Relaxed structures from a DFT study of the aqueous cleavage of the Ga-O bond of Ga(OH)2(H2O)-OGa(OH)2(H2O) (a cluster model of Ga2O3) by HF2⁻ with NH4⁺; 3 further explicit waters, its parts already together

They can include metastable forms and fragments. Learned potentials proposed many of the starting structures.

The reactants' complex (2 F, 2 Ga, 19 H, 1 N and 10 O atoms, singlet), relaxed in B3LYP-D4 in a continuum of water:
34
pbc="F F F"
O 0.225 3.175 1.736
Ga -0.57 1.636 1.154
O -1.695 0.652 2.228
O -1.544 2.038 -0.455
O 0.804 0.436 0.668
Ga 1.39 -0.058 -1.06
O -0.034 -1.181 -1.686
O 1.508 1.372 -2.203
O 2.907 -1.062 -0.821
F -0.569 -2.912 -0.009
F -2.218 0.06 -1.776
N -2.717 -1.357 0.529
O 3.369 -2.404 1.462
O -0.092 3.48 -2.059
O 0.73 -1.791 1.976
H -0.425 3.821 2.051
H -2.371 1.203 2.651
H -1.847 1.226 -1.016
H -1.041 2.661 -1.074
H -0.237 -1.948 -1.016
H 2.425 1.552 -2.459
H 3.29 -1.376 -1.654
H 3.262 -1.962 0.578
H -0.914 -0.675 -1.795
H -3.615 -1.786 0.764
H -2.773 -0.847 -0.378
H -1.969 -2.083 0.423
H -2.43 -0.668 1.263
H 3.527 -3.339 1.262
H 0.779 -0.405 1.253
H 0.352 4.196 -1.578
H 0.588 2.753 -2.142
H 0.241 -2.304 1.278
H 1.665 -2.1 1.904

The products' complex (2 F, 2 Ga, 19 H, 1 N and 10 O atoms, singlet), relaxed in B3LYP-D4 in a continuum of water:
34
pbc="F F F"
O -0.298 -1.338 1.151
Ga 0.297 0.377 1.833
O 1.905 -0.01 2.659
O -1.181 0.837 2.847
O 0.56 1.597 0.48
Ga 0.475 -1.294 -2.433
O 1.095 -2.119 -0.886
O 1.28 0.258 -2.928
O 3.279 -1.13 0.53
F -1.34 -0.949 -2.221
F 0.472 -2.518 -3.785
N -1.616 1.674 -1.138
O -3.26 1.066 1.144
O -2.698 -1.427 0.135
O 2.966 1.149 -0.874
H -1.257 -1.383 0.826
H 1.792 -0.623 3.401
H -1.031 1.644 3.362
H 2.846 -0.802 1.356
H 1.092 -3.086 -0.965
H 1.904 0.587 -2.246
H -1.711 2.503 -1.73
H 2.55 -1.556 0.024
H 3.241 0.341 -0.364
H 1.428 1.501 0.03
H -1.613 0.819 -1.718
H -0.714 1.704 -0.579
H -2.398 1.62 -0.461
H -2.551 1.04 1.845
H 0.264 -1.684 0.379
H -2.384 -1.288 -0.782
H -3.052 -0.555 0.429
H -4.082 1.313 1.591
H 3.74 1.731 -0.913

An intermediate (2 F, 2 Ga, 19 H, 1 N and 10 O atoms, singlet), relaxed in B3LYP-D4 in a continuum of water:
34
pbc="F F F"
O -0.912 -2.552 -1.49
Ga 0.4 -1.625 -0.593
O 1.737 -2.55 0.227
O 1.162 -0.357 -1.808
O -0.582 -0.602 0.674
Ga -0.893 1.269 0.644
O 0.67 2.189 0.919
O -1.875 1.532 -0.907
O 1.738 0.95 3.065
F 2.582 1.28 -0.728
F -1.956 1.612 2.087
N -3.11 -0.875 -1.667
O 3.348 -0.424 1.184
O -0.629 0.953 -3.206
O 0.061 -1.179 3.162
H -0.598 -2.954 -2.313
H 2.361 -1.896 0.619
H 1.792 0.365 -1.366
H 0.501 0.132 -2.392
H 1.349 1.516 2.339
H -2.386 2.356 -0.894
H 2.001 1.552 3.777
H 0.659 -0.399 3.287
H 1.37 1.914 0.276
H -3.843 -1.19 -1.023
H -3.503 -0.808 -2.611
H -2.309 -1.561 -1.659
H -2.754 0.064 -1.366
H 3.141 0.212 0.455
H 2.893 -0.028 1.956
H -1.112 1.29 -2.404
H -0.246 1.737 -3.629
H -0.376 -0.89 1.617
H -0.683 -1.031 3.766

An intermediate (2 F, 2 Ga, 19 H, 1 N and 10 O atoms, singlet), relaxed in B3LYP-D4 in a continuum of water:
34
pbc="F F F"
O 1.471 1.556 -0.026
Ga 0.603 0.87 1.467
O 1.84 0.236 2.686
O -0.685 2.013 2.171
O -0.455 -0.537 0.754
Ga -2.275 -0.553 0.169
O -2.781 0.497 1.919
O -3.512 -1.819 0.697
O 2.807 -2.198 2.041
F -2.71 1.031 -0.694
F -1.823 -1.419 -1.475
N -0.488 2.092 -1.94
O 2.196 -0.35 -1.885
O -0.217 -0.401 -3.288
O 1.233 -2.315 -0.217
H 2.133 2.229 0.194
H 1.471 0.191 3.582
H -2.042 1.152 2.138
H -0.446 2.356 3.045
H -2.853 -0.092 2.686
H -3.552 -2.53 0.042
H 2.495 -1.291 2.309
H 3.755 -2.099 1.867
H 0.118 -1.254 0.339
H -0.515 3.02 -2.37
H -0.339 1.357 -2.658
H 0.286 2.028 -1.235
H -1.389 1.879 -1.468
H 1.412 -0.364 -2.477
H 1.996 0.364 -1.232
H -0.411 -0.743 -4.172
H -0.851 -0.844 -2.667
H 1.674 -1.705 -0.859
H 1.851 -2.356 0.553
